Relaxed crystal structures

GdTh2B6C3 (P6/mmm), relaxed in r2SCAN:
{"group": "P6/mmm", "cell": {"a": 6.688, "c": 3.716}, "sites": [["Gd", "1a", 0, 0, 0], ["Th", "2c", "1/3", "2/3", 0], ["B", "6k", 0.2772, 0, 0.5], ["C", "3g", 0.5, 0, 0.5]]}

GdThSi4 (P6/mmm), relaxed in r2SCAN:
{"group": "P6/mmm", "cell": {"a": 4.096, "c": 8.178}, "sites": [["Gd", "1a", 0, 0, 0], ["Th", "1b", 0, 0, 0.5], ["Si", "4h", "1/3", "2/3", 0.2441]]}

GdThGe4 (P6/mmm), relaxed in r2SCAN:
{"group": "P6/mmm", "cell": {"a": 4.395, "c": 7.983}, "sites": [["Gd", "1a", 0, 0, 0], ["Th", "1b", 0, 0, 0.5], ["Ge", "4h", "1/3", "2/3", 0.2452]]}

Gd2ThSi6 (P6/mmm), relaxed in r2SCAN:
{"group": "P6/mmm", "cell": {"a": 7.08, "c": 4.099}, "sites": [["Th", "1a", 0, 0, 0], ["Gd", "2c", "1/3", "2/3", 0], ["Si", "6k", 0.3348, 0, 0.5]]}

GdTh2Si6 (P6/mmm), relaxed in r2SCAN:
{"group": "P6/mmm", "cell": {"a": 7.107, "c": 4.142}, "sites": [["Gd", "1a", 0, 0, 0], ["Th", "2c", "1/3", "2/3", 0], ["Si", "6k", 0.332, 0, 0.5]]}

Ce2GdSi6 (P6/mmm), relaxed in r2SCAN:
{"group": "P6/mmm", "cell": {"a": 7.029, "c": 4.13}, "sites": [["Gd", "1a", 0, 0, 0], ["Ce", "2c", "1/3", "2/3", 0], ["Si", "6k", 0.3328, 0, 0.5]]}

GdYbTh2Si8 (P6/mmm), relaxed in r2SCAN:
{"group": "P6/mmm", "cell": {"a": 4.083, "c": 16.231}, "sites": [["Gd", "1a", 0, 0, 0], ["Yb", "1b", 0, 0, 0.5], ["Th", "2e", 0, 0, 0.2531], ["Si", "4h", "1/3", "2/3", 0.1235], ["Si", "4h", "1/3", "2/3", 0.3826]]}
